Relaxed structures from a DFT study of the reaction O-MoOCl3* + H2O + H2O → O-MoOCl2(OH)* + HCl + H2O (co-reactant's ligand exchange; following O-H* + MoOCl4 → O-MoOCl3* + HCl; the grafted Mo is bonded to one O of the surface) on α-cristobalite SiO2(101) with 4.9 single silanols per nm²

They can include metastable forms and reference structures, such as a clean host or a free molecule. Learned potentials proposed many of the starting structures, and made any amorphous part.

A slab (Cl3H19MoO67Si32), relaxed in r2SCAN+rVV10 with the first 40 atoms held:
122
Lattice="12.8567 0 0 -2.0524 12.6918 0 0 0 25" pbc="T T F"
H 7.08 2.814 6
H 3.353 5.987 6
H -0.375 9.16 6
H 8.755 12.333 6
H 1.73 0.184 6.474
H 10.859 3.357 6.474
H 7.132 6.53 6.474
H 3.405 9.703 6.474
O 5.86 1.102 7.332
O 2.133 4.275 7.332
O 11.262 7.448 7.332
O 7.535 10.621 7.332
Si 6.589 2.542 7.355
Si 2.862 5.715 7.355
Si -0.866 8.888 7.355
Si 8.264 12.061 7.355
Si 2.254 0.295 7.843
O 9.267 0.518 7.774
Si 11.383 3.467 7.843
O 5.539 3.691 7.774
Si 7.656 6.64 7.843
O 1.812 6.864 7.774
Si 3.929 9.813 7.843
O 10.941 10.037 7.774
O 0 2.816 7.898
O 9.129 5.989 7.898
O 5.402 9.162 7.898
O 1.675 12.335 7.898
Si 5.232 0.017 8.345
O 2.383 1.84 8.29
Si 1.505 3.19 8.345
O 11.512 5.013 8.29
Si 10.634 6.363 8.345
O 7.785 8.186 8.29
Si 6.907 9.536 8.345
O 4.058 11.358 8.29
O 7.806 2.577 8.414
O 4.078 5.75 8.414
O 0.351 8.923 8.414
O 9.481 12.096 8.414
Si 9.101 1.717 8.848
Si 5.38 4.897 8.845
Si 10.773 11.236 8.847
O 10.408 2.67 8.866
O 6.683 5.848 8.863
Si 1.652 8.069 8.85
O 2.954 9.023 8.862
O -0.774 12.187 8.867
O 5.252 0.63 9.839
O 1.53 3.785 9.85
O 10.695 6.973 9.838
O 6.953 10.189 9.816
O 8.866 1.137 10.335
O 5.193 4.342 10.348
O 10.523 10.645 10.327
O 1.471 7.509 10.352
O 5.551 8.496 11.228
Si 4.653 0.383 11.314
O 0.135 2.117 11.331
Si 0.913 3.535 11.32
O 9.294 5.303 11.3
Si 10.081 6.719 11.305
Si 6.333 9.913 11.273
O 1.815 11.663 11.339
O 9.051 7.912 11.64
O 5.301 11.091 11.649
O 3.641 1.594 11.669
O -0.09 4.741 11.685
Si 9.423 1.283 11.845
Si 11.095 10.789 11.831
O 10.892 0.625 11.94
Si 5.747 4.54 11.855
Si 2.01 7.688 11.869
O -0.289 10.137 11.895
O 7.205 3.871 12.016
O 3.487 7.062 12.029
O -1.611 12.347 12.248
Si 12.405 1.001 12.35
O 9.575 2.838 12.268
O 5.883 6.092 12.282
O 2.115 9.244 12.311
O 5.838 0.405 12.409
O 2.096 3.551 12.432
Si 8.742 4.215 12.362
O 11.239 6.718 12.433
Si 5.02 7.456 12.353
O 7.511 9.91 12.376
Si 1.191 10.571 12.361
O 8.422 0.513 12.846
Si 3.464 2.762 12.766
O 4.705 3.781 12.824
Si -0.278 5.896 12.813
O 0.999 6.887 12.832
Si 8.815 9.043 12.78
O 10.108 10.012 12.846
Si 5.09 12.217 12.793
O 5.266 8.082 13.835
O 12.545 1.495 13.886
O 8.977 4.729 13.891
O 1.045 11.185 13.858
H 4.929 8.965 14.032
H 8.892 5.662 14.113
O 3.368 2.105 14.246
O 8.566 8.315 14.209
O 4.857 11.416 14.181
O -0.503 5.261 14.286
H 11.842 2.04 14.357
H 1.798 11.495 14.4
H 7.649 8.31 14.507
H 0.225 4.768 14.677
H -0.023 12.344 14.733
H 0.82 0.719 14.764
H 10.27 3.534 14.769
H 4.368 11.871 14.884
O 10.751 2.812 15.21
O 1.587 0.34 15.279
O 1.456 2.892 15.928
Cl 4.571 0.047 15.983
Mo 2.836 1.945 16.027
H 11.16 3.222 15.977
Cl 4.353 3.444 16.761
Cl 2.378 1.088 18.1

A slab (Cl3H19MoO67Si32), relaxed in r2SCAN+rVV10 with the first 40 atoms held:
122
Lattice="12.8567 0 0 -2.0524 12.6918 0 0 0 25" pbc="T T F"
H 7.08 2.814 6
H 3.353 5.987 6
H -0.375 9.16 6
H 8.755 12.333 6
H 1.73 0.184 6.474
H 10.859 3.357 6.474
H 7.132 6.53 6.474
H 3.405 9.703 6.474
O 5.86 1.102 7.332
O 2.133 4.275 7.332
O 11.262 7.448 7.332
O 7.535 10.621 7.332
Si 6.589 2.542 7.355
Si 2.862 5.715 7.355
Si -0.866 8.888 7.355
Si 8.264 12.061 7.355
Si 2.254 0.295 7.843
O 9.267 0.518 7.774
Si 11.383 3.467 7.843
O 5.539 3.691 7.774
Si 7.656 6.64 7.843
O 1.812 6.864 7.774
Si 3.929 9.813 7.843
O 10.941 10.037 7.774
O 0 2.816 7.898
O 9.129 5.989 7.898
O 5.402 9.162 7.898
O 1.675 12.335 7.898
Si 5.232 0.017 8.345
O 2.383 1.84 8.29
Si 1.505 3.19 8.345
O 11.512 5.013 8.29
Si 10.634 6.363 8.345
O 7.785 8.186 8.29
Si 6.907 9.536 8.345
O 4.058 11.358 8.29
O 7.806 2.577 8.414
O 4.078 5.75 8.414
O 0.351 8.923 8.414
O 9.481 12.096 8.414
Si 5.377 4.896 8.844
Si 1.652 8.068 8.846
Si 9.1 1.719 8.851
O 10.409 2.668 8.867
O 6.684 5.844 8.865
O 2.954 9.023 8.861
Si 10.779 11.235 8.853
O -0.777 12.194 8.864
O 5.244 0.646 9.832
O 1.519 3.803 9.837
O 10.698 6.954 9.85
O 6.957 10.187 9.817
O 8.849 1.166 10.348
O 5.158 4.344 10.345
O 1.472 7.495 10.339
O 10.592 10.634 10.341
O 5.543 8.497 11.223
Si 4.63 0.403 11.301
O 0.122 2.158 11.342
Si 0.893 3.579 11.305
O 9.298 5.291 11.32
Si 10.092 6.707 11.323
Si 6.325 9.914 11.269
O 1.768 11.699 11.312
O 9.065 7.908 11.646
O 5.295 11.1 11.629
O 3.633 1.626 11.663
O -0.106 4.79 11.656
Si 5.729 4.536 11.845
Si 2.02 7.705 11.847
O 10.886 0.656 11.919
Si 9.407 1.29 11.86
Si -1.743 10.807 11.865
O 7.181 3.852 11.963
O 3.487 7.049 12.016
O -0.267 10.184 12.055
O 2.163 9.268 12.234
O -1.625 12.376 12.242
Si 12.397 1.027 12.345
O 9.534 2.836 12.341
O 5.886 6.087 12.271
Si 5.016 7.448 12.343
O 5.823 0.417 12.389
O 2.095 3.628 12.392
Si 8.699 4.218 12.369
O 7.499 9.903 12.376
Si 1.258 10.599 12.396
O 11.233 6.702 12.472
Si 3.429 2.803 12.741
O 4.703 3.78 12.84
Si -0.245 5.917 12.825
O 0.992 6.95 12.823
Si 8.813 9.044 12.776
O 10.091 10.031 12.845
Si 5.065 12.22 12.779
O 8.421 0.484 12.855
O 5.26 8.069 13.828
O 12.422 1.583 13.87
O 8.824 4.778 13.897
O 1.504 11.153 13.898
H 4.906 8.943 14.03
H 8.671 5.713 14.079
O 3.194 2.131 14.209
O 8.558 8.305 14.201
O 4.797 11.469 14.195
O -0.219 5.245 14.292
H 0.852 11.702 14.363
H 0.186 1.131 14.486
H 7.655 8.361 14.533
H 3.895 11.545 14.531
H 11.903 4.64 14.607
H 11.214 2.711 14.685
H 10.09 3.753 14.987
H 1.006 4.127 15.109
O 10.991 3.488 15.228
Cl 1.576 0.324 15.784
O 1.251 3.425 15.756
H 0.428 3.011 16.041
Mo 3.175 2.329 16.06
O 3.837 3.853 16.126
Cl 4.973 1.025 16.425
Cl 2.415 2.255 18.22

A slab (Cl3H19MoO67Si32), relaxed in r2SCAN+rVV10 with the first 40 atoms held:
122
Lattice="12.8567 0 0 -2.0524 12.6918 0 0 0 25" pbc="T T F"
H 7.08 2.814 6
H 3.353 5.987 6
H -0.375 9.16 6
H 8.755 12.333 6
H 1.73 0.184 6.474
H 10.859 3.357 6.474
H 7.132 6.53 6.474
H 3.405 9.703 6.474
O 5.86 1.102 7.332
O 2.133 4.275 7.332
O 11.262 7.448 7.332
O 7.535 10.621 7.332
Si 6.589 2.542 7.355
Si 2.862 5.715 7.355
Si -0.866 8.888 7.355
Si 8.264 12.061 7.355
Si 2.254 0.295 7.843
O 9.267 0.518 7.774
Si 11.383 3.467 7.843
O 5.539 3.691 7.774
Si 7.656 6.64 7.843
O 1.812 6.864 7.774
Si 3.929 9.813 7.843
O 10.941 10.037 7.774
O 0 2.816 7.898
O 9.129 5.989 7.898
O 5.402 9.162 7.898
O 1.675 12.335 7.898
Si 5.232 0.017 8.345
O 2.383 1.84 8.29
Si 1.505 3.19 8.345
O 11.512 5.013 8.29
Si 10.634 6.363 8.345
O 7.785 8.186 8.29
Si 6.907 9.536 8.345
O 4.058 11.358 8.29
O 7.806 2.577 8.414
O 4.078 5.75 8.414
O 0.351 8.923 8.414
O 9.481 12.096 8.414
Si 5.381 4.898 8.844
Si 1.651 8.067 8.849
Si 9.101 1.718 8.854
O 10.409 2.669 8.865
O 6.682 5.851 8.863
O 2.952 9.022 8.862
Si 10.779 11.235 8.853
O -0.778 12.195 8.864
O 5.235 0.644 9.832
O 10.674 6.991 9.829
O 6.946 10.189 9.815
O 1.526 3.787 9.85
O 5.2 4.347 10.349
O 1.464 7.485 10.341
O 10.593 10.631 10.339
O 8.859 1.165 10.351
O 5.452 8.573 11.236
Si 4.594 0.428 11.293
O 0.042 2.2 11.338
Si 0.854 3.595 11.305
O 9.233 5.347 11.282
Si 10.021 6.764 11.282
Si 6.278 9.967 11.26
O 1.717 11.733 11.322
O 3.611 1.677 11.617
O -0.117 4.841 11.616
O 9.002 7.975 11.593
O 5.28 11.191 11.58
Si 9.379 1.336 11.875
Si 5.72 4.591 11.862
Si 1.978 7.713 11.86
Si 11.082 10.835 11.87
O 10.843 0.679 12.004
O 7.165 3.925 12.095
O 3.444 7.07 12.07
O -0.305 10.217 12.107
O 5.856 6.154 12.247
O 2.115 9.283 12.212
O -1.661 12.411 12.211
O 9.526 2.893 12.29
O 5.769 0.454 12.399
Si 12.366 1.061 12.364
O 2.022 3.6 12.448
Si 8.715 4.283 12.393
O 11.178 6.78 12.413
Si 4.973 7.502 12.356
O 7.437 9.944 12.383
Si 1.23 10.622 12.41
Si 3.415 2.826 12.724
O 4.639 3.86 12.818
Si -0.331 5.963 12.775
O 0.938 6.957 12.835
Si 8.759 9.084 12.754
O 10.037 10.071 12.839
Si 5.029 12.271 12.764
O 8.361 0.562 12.866
O 5.253 8.11 13.84
O 12.5 1.607 13.889
O 9.006 4.866 13.883
O 1.53 11.156 13.907
H 4.943 9.003 14.039
H 8.762 5.777 14.085
O 3.279 2.116 14.188
O -0.44 5.249 14.227
O 8.513 8.318 14.167
O 4.763 11.47 14.155
H 0.293 1.101 14.441
H 0.875 11.674 14.41
H 11.544 4.978 14.532
H 7.591 8.304 14.454
H 3.851 11.514 14.472
H 1.352 3.711 14.674
H 11.812 2.372 15.429
O 1.518 3.45 15.593
Cl 1.58 0.195 15.687
Mo 3.233 2.223 16.042
H 0.601 3.242 15.984
O 11.968 2.878 16.249
O 4.2 3.56 16.243
Cl 4.782 0.643 16.51
H 11.882 2.242 16.967
Cl 2.226 2.31 18.102

A slab (Cl3H19MoO67Si32), relaxed in r2SCAN+rVV10 with the first 40 atoms held:
122
Lattice="12.8567 0 0 -2.0524 12.6918 0 0 0 25" pbc="T T F"
H 7.08 2.814 6
H 3.353 5.987 6
H -0.375 9.16 6
H 8.755 12.333 6
H 1.73 0.184 6.474
H 10.859 3.357 6.474
H 7.132 6.53 6.474
H 3.405 9.703 6.474
O 5.86 1.102 7.332
O 2.133 4.275 7.332
O 11.262 7.448 7.332
O 7.535 10.621 7.332
Si 6.589 2.542 7.355
Si 2.862 5.715 7.355
Si -0.866 8.888 7.355
Si 8.264 12.061 7.355
Si 2.254 0.294 7.843
O 9.266 0.518 7.774
Si 11.383 3.467 7.843
O 5.539 3.691 7.774
Si 7.656 6.64 7.843
O 1.812 6.864 7.774
Si 3.929 9.813 7.843
O 10.942 10.037 7.774
O 0 2.816 7.898
O 9.129 5.989 7.898
O 5.402 9.162 7.898
O 1.675 12.335 7.898
Si 5.232 0.017 8.345
O 2.383 1.84 8.29
Si 1.505 3.19 8.345
O 11.512 5.013 8.29
Si 10.634 6.363 8.345
O 7.785 8.186 8.29
Si 6.907 9.536 8.345
O 4.058 11.358 8.29
O 7.806 2.577 8.414
O 4.078 5.75 8.414
O 0.351 8.923 8.414
O 9.48 12.096 8.414
Si 9.104 1.721 8.847
Si 1.645 8.063 8.849
O 10.41 2.672 8.864
Si 5.38 4.895 8.851
O 6.681 5.85 8.864
O 2.953 9.013 8.867
Si 10.779 11.24 8.85
O -0.773 12.193 8.864
O 5.255 0.624 9.847
O 1.56 3.824 9.826
O 10.677 7.01 9.82
O 6.932 10.133 9.845
O 8.887 1.154 10.34
O 1.396 7.472 10.33
O 10.568 10.684 10.349
O 5.209 4.329 10.356
O 0.145 2.103 11.202
O 9.27 5.297 11.207
Si 4.656 0.339 11.319
Si 0.904 3.528 11.263
Si 10.038 6.72 11.266
O 5.492 8.499 11.329
Si 6.315 9.892 11.316
O 1.807 11.625 11.287
O -0.134 4.706 11.62
O 9.007 7.9 11.642
O 3.632 1.538 11.704
O 5.335 11.119 11.673
Si 9.444 1.34 11.847
Si 1.932 7.617 11.847
Si 5.727 4.532 11.878
Si -1.749 10.846 11.867
O 10.91 0.683 11.974
O 3.405 6.97 11.956
O -0.285 10.194 12.002
O 7.195 3.907 12.095
Si 12.433 1.078 12.326
O 9.59 2.899 12.25
O 5.82 6.086 12.298
O 2.075 9.167 12.28
O -1.624 12.399 12.311
O 5.823 0.348 12.434
O 2.072 3.536 12.388
Si 8.744 4.27 12.352
O 11.206 6.723 12.383
Si 4.901 7.413 12.379
O 7.498 9.88 12.42
Si 1.245 10.556 12.372
Si 3.423 2.742 12.749
O 8.43 0.583 12.842
O 4.68 3.736 12.825
Si -0.355 5.836 12.76
O 0.93 6.815 12.835
Si 8.834 9.04 12.778
O 10.081 10.062 12.833
Si 5.129 12.25 12.817
O -0.297 1.85 13.754
O 8.936 4.974 13.81
O 1.418 11.207 13.844
O 4.965 7.986 13.894
H 9.833 4.958 14.172
O -0.704 5.11 14.174
O 8.678 8.367 14.249
O 3.207 2.137 14.262
H -0.412 4.195 14.271
H 8.599 7.407 14.293
H 4.208 8.479 14.282
O 4.952 11.585 14.283
H 0.183 1.396 14.463
H 1.866 10.631 14.494
H 5.7 11.064 14.686
H 6.123 9.043 14.93
H 3.827 10.46 14.918
O 3.261 9.687 15.158
Cl 5.823 1.795 15.458
H 7.397 9.669 15.461
O 6.441 9.795 15.46
Cl 1.543 0.302 15.856
Mo 3.614 1.39 15.902
H 3.326 9.614 16.116
O 3.302 2.56 17.027
Cl 2.271 12.267 17.132

A slab (Cl2H16MoO66Si32), relaxed in r2SCAN+rVV10 with the first 40 atoms held:
117
Lattice="12.8567 0 0 -2.0524 12.6918 0 0 0 25" pbc="T T F"
H 7.08 2.814 6
H 3.353 5.987 6
H -0.375 9.16 6
H 8.755 12.333 6
H 1.73 0.184 6.474
H 10.859 3.357 6.474
H 7.132 6.53 6.474
H 3.405 9.703 6.474
O 5.86 1.102 7.332
O 2.133 4.275 7.332
O 11.262 7.448 7.332
O 7.535 10.621 7.332
Si 6.589 2.542 7.355
Si 2.862 5.715 7.355
Si -0.866 8.888 7.355
Si 8.264 12.061 7.355
Si 2.254 0.295 7.843
O 9.267 0.518 7.774
Si 11.383 3.467 7.843
O 5.539 3.691 7.774
Si 7.656 6.64 7.843
O 1.812 6.864 7.774
Si 3.929 9.813 7.843
O 10.941 10.037 7.774
O 0 2.816 7.898
O 9.129 5.989 7.898
O 5.402 9.162 7.898
O 1.675 12.335 7.898
Si 5.232 0.017 8.345
O 2.383 1.84 8.29
Si 1.505 3.19 8.345
O 11.512 5.013 8.29
Si 10.634 6.363 8.345
O 7.785 8.186 8.29
Si 6.907 9.536 8.345
O 4.058 11.358 8.29
O 7.806 2.577 8.414
O 4.078 5.75 8.414
O 0.351 8.923 8.414
O 9.481 12.096 8.414
Si 10.776 11.24 8.844
Si 9.104 1.718 8.851
O 10.409 2.671 8.864
Si 5.38 4.894 8.85
O 6.681 5.848 8.864
Si 1.648 8.065 8.852
O 2.952 9.021 8.866
O -0.771 12.188 8.867
O 5.244 0.638 9.838
O 1.547 3.806 9.834
O 10.658 7.002 9.826
O 6.955 10.169 9.825
O 8.903 1.129 10.34
O 10.538 10.678 10.337
O 5.198 4.327 10.351
O 1.443 7.5 10.353
O 5.539 8.475 11.241
Si 4.664 0.356 11.314
O 0.172 2.088 11.268
Si 0.922 3.52 11.29
O 9.33 5.275 11.272
Si 10.055 6.72 11.296
Si 6.339 9.882 11.283
O 1.839 11.623 11.298
O 3.626 1.527 11.727
O -0.115 4.697 11.655
O 9.01 7.887 11.68
O 5.307 11.066 11.651
Si 11.099 10.808 11.843
Si 9.458 1.297 11.853
Si 5.751 4.514 11.864
Si 1.983 7.623 11.874
O -0.28 10.158 11.914
O 10.933 0.649 11.984
O 7.216 3.872 12.027
O 3.467 7.015 12
O 9.595 2.85 12.26
O 5.851 6.064 12.295
O 2.088 9.178 12.342
Si 1.227 10.538 12.324
O -1.596 12.352 12.321
O 5.856 0.374 12.398
Si 12.453 1.036 12.362
O 2.11 3.554 12.392
Si 8.753 4.227 12.372
O 11.258 6.755 12.375
Si 4.992 7.428 12.355
O 7.506 9.882 12.394
O 8.445 0.511 12.838
Si 3.449 2.745 12.772
O 4.723 3.717 12.826
Si -0.324 5.851 12.775
O 0.982 6.807 12.843
Si 8.826 9.038 12.813
O 10.112 10.021 12.837
Si 5.122 12.205 12.78
O -0.263 1.731 13.824
O 5.186 8.044 13.842
O 1.249 11.234 13.815
O 8.844 4.859 13.859
H 5.009 8.977 14.009
H 9.717 5.031 14.23
O -0.679 5.168 14.206
O 4.904 11.397 14.174
O 3.224 2.15 14.277
O 8.692 8.435 14.301
H -0.358 4.274 14.363
H 0.235 1.233 14.49
H 7.929 7.884 14.495
H 1.65 10.753 14.548
H -0.219 12.153 14.669
H 4.653 11.913 14.949
O 1.686 0.21 15.281
Cl 5.608 1.341 15.685
Mo 3.292 1.062 15.779
Cl 1.789 11.738 16.845
O 2.824 2.045 17.024

A slab (Cl2H16MoO66Si32), relaxed in r2SCAN+rVV10 with the first 40 atoms held:
117
Lattice="12.8567 0 0 -2.0524 12.6918 0 0 0 25" pbc="T T F"
H 7.08 2.814 6
H 3.353 5.987 6
H -0.375 9.16 6
H 8.755 12.333 6
H 1.73 0.184 6.474
H 10.859 3.357 6.474
H 7.132 6.53 6.474
H 3.405 9.703 6.474
O 5.86 1.102 7.332
O 2.133 4.275 7.332
O 11.262 7.448 7.332
O 7.535 10.621 7.332
Si 6.589 2.542 7.355
Si 2.862 5.715 7.355
Si -0.866 8.888 7.355
Si 8.264 12.061 7.355
Si 2.254 0.294 7.843
O 9.266 0.518 7.774
Si 11.383 3.467 7.843
O 5.539 3.691 7.774
Si 7.656 6.64 7.843
O 1.812 6.864 7.774
Si 3.929 9.813 7.843
O 10.942 10.037 7.774
O 0 2.816 7.898
O 9.129 5.989 7.898
O 5.402 9.162 7.898
O 1.675 12.335 7.898
Si 5.232 0.017 8.345
O 2.383 1.84 8.29
Si 1.505 3.19 8.345
O 11.512 5.013 8.29
Si 10.634 6.363 8.345
O 7.785 8.186 8.29
Si 6.907 9.536 8.345
O 4.058 11.358 8.29
O 7.806 2.577 8.414
O 4.078 5.75 8.414
O 0.351 8.923 8.414
O 9.48 12.096 8.414
Si 5.38 4.895 8.85
Si 10.775 11.24 8.844
Si 9.105 1.717 8.853
O 10.409 2.672 8.864
O 6.681 5.849 8.864
Si 1.648 8.065 8.852
O 2.951 9.021 8.866
O -0.772 12.188 8.867
O 5.24 0.641 9.838
O 1.542 3.807 9.834
O 10.658 7.006 9.824
O 6.953 10.172 9.825
O 8.914 1.129 10.344
O 1.445 7.491 10.349
O 10.537 10.67 10.334
O 5.202 4.327 10.351
O 5.539 8.482 11.244
Si 4.661 0.362 11.316
O 0.171 2.098 11.286
Si 0.921 3.53 11.294
O 9.338 5.278 11.273
Si 10.057 6.726 11.295
Si 6.341 9.888 11.285
O 1.834 11.63 11.301
O 3.628 1.536 11.736
O -0.113 4.708 11.659
O 9.009 7.89 11.679
O 5.309 11.072 11.658
Si 11.104 10.803 11.837
Si 9.467 1.3 11.859
Si 5.76 4.519 11.861
Si 1.992 7.62 11.866
O -0.276 10.149 11.904
O 10.94 0.653 12.005
O 7.224 3.874 12.025
O 3.474 7.007 11.995
O 9.603 2.855 12.261
O 5.864 6.07 12.287
O 2.106 9.179 12.317
Si 1.23 10.53 12.315
O -1.584 12.348 12.301
O 5.855 0.379 12.397
Si 12.466 1.03 12.372
O 2.115 3.571 12.389
Si 8.76 4.231 12.373
O 11.262 6.769 12.372
Si 4.996 7.428 12.352
O 7.51 9.887 12.393
O 8.446 0.52 12.841
Si 3.453 2.762 12.773
O 4.73 3.728 12.825
Si -0.322 5.866 12.776
O 0.989 6.816 12.843
Si 8.829 9.042 12.812
O 10.116 10.022 12.835
Si 5.124 12.215 12.784
O -0.227 1.7 13.844
O 5.187 8.038 13.843
O 1.24 11.192 13.82
O 8.848 4.863 13.859
H 5.007 8.969 14.014
H 9.721 5.035 14.231
O -0.687 5.194 14.209
O 4.9 11.412 14.18
O 3.225 2.187 14.285
O 8.696 8.438 14.3
H -0.324 4.324 14.403
H 0.273 1.195 14.5
H 7.933 7.887 14.496
H 1.758 10.768 14.515
H -0.065 12.117 14.738
H 4.693 11.931 14.966
O 1.816 0.183 15.339
Cl 5.686 1.499 15.624
Mo 3.39 1.111 15.787
Cl 2.03 11.79 16.783
O 2.919 2.063 17.055

A slab (Cl2H16MoO66Si32), relaxed in r2SCAN+rVV10 with the first 40 atoms held:
117
Lattice="12.8567 0 0 -2.0524 12.6918 0 0 0 25" pbc="T T F"
H 7.08 2.814 6
H 3.353 5.987 6
H -0.375 9.16 6
H 8.755 12.333 6
H 1.73 0.184 6.474
H 10.859 3.357 6.474
H 7.132 6.53 6.474
H 3.405 9.703 6.474
O 5.86 1.102 7.332
O 2.133 4.275 7.332
O 11.262 7.448 7.332
O 7.535 10.621 7.332
Si 6.589 2.542 7.355
Si 2.862 5.715 7.355
Si -0.866 8.888 7.355
Si 8.264 12.061 7.355
Si 2.254 0.294 7.843
O 9.266 0.518 7.774
Si 11.383 3.467 7.843
O 5.539 3.691 7.774
Si 7.656 6.64 7.843
O 1.812 6.864 7.774
Si 3.929 9.813 7.843
O 10.942 10.037 7.774
O 0 2.816 7.898
O 9.129 5.989 7.898
O 5.402 9.162 7.898
O 1.675 12.335 7.898
Si 5.232 0.017 8.345
O 2.383 1.84 8.29
Si 1.505 3.19 8.345
O 11.512 5.013 8.29
Si 10.634 6.363 8.345
O 7.785 8.186 8.29
Si 6.907 9.536 8.345
O 4.058 11.358 8.29
O 7.806 2.577 8.414
O 4.078 5.75 8.414
O 0.351 8.923 8.414
O 9.48 12.096 8.414
Si 5.381 4.896 8.846
Si 9.101 1.716 8.852
O 10.408 2.668 8.865
O 6.681 5.851 8.864
Si 1.649 8.065 8.85
O 2.952 9.02 8.864
Si 10.781 11.238 8.85
O -0.775 12.197 8.864
O 5.236 0.656 9.829
O 1.529 3.812 9.837
O 10.646 7.005 9.824
O 6.955 10.174 9.822
O 8.871 1.127 10.337
O 5.209 4.324 10.347
O 1.447 7.479 10.341
O 10.607 10.659 10.347
Si 4.638 0.386 11.298
O 0.104 2.162 11.292
Si 0.888 3.574 11.297
O 9.316 5.306 11.302
Si 10.038 6.755 11.298
O 5.504 8.523 11.254
Si 6.317 9.924 11.277
O 1.806 11.663 11.296
O 5.299 11.131 11.611
O 3.605 1.572 11.695
O -0.108 4.782 11.666
O 8.997 7.932 11.664
Si 9.432 1.293 11.847
Si 5.758 4.538 11.856
Si 1.997 7.656 11.854
Si -1.737 10.841 11.871
O 10.901 0.632 11.951
O 3.467 7.012 12.005
O 7.213 3.888 12.06
O -0.263 10.215 12.077
O 9.582 2.85 12.238
O 2.141 9.219 12.243
Si 12.407 1.061 12.343
O 5.866 6.093 12.261
Si 4.988 7.445 12.349
O -1.61 12.405 12.277
O 5.829 0.43 12.384
O 2.081 3.583 12.401
Si 8.758 4.234 12.387
O 11.24 6.813 12.375
O 7.477 9.918 12.397
Si 1.28 10.575 12.381
Si 3.436 2.785 12.735
O 4.703 3.763 12.813
Si -0.327 5.938 12.786
O 0.983 6.888 12.849
Si 8.808 9.082 12.801
O 10.083 10.075 12.835
Si 5.084 12.244 12.768
O 8.43 0.515 12.854
O 12.52 1.742 13.813
O 8.876 4.832 13.886
O 5.199 8.027 13.85
O 1.579 11.126 13.883
H 5.016 8.955 14.03
H 9.759 5.004 14.233
O -0.704 5.3 14.227
O 4.809 11.502 14.191
O 3.282 2.17 14.26
O 8.671 8.467 14.286
H 0.978 11.759 14.299
H 3.873 11.441 14.419
H 7.898 7.925 14.468
H -0.129 1.16 14.551
H -0.118 4.644 14.621
O 1.374 3.62 15.673
Cl 1.837 0.328 15.833
Mo 2.658 2.597 15.946
Cl 4.436 3.957 16.292
O 2.513 2.213 17.771
H 2.705 1.374 18.204
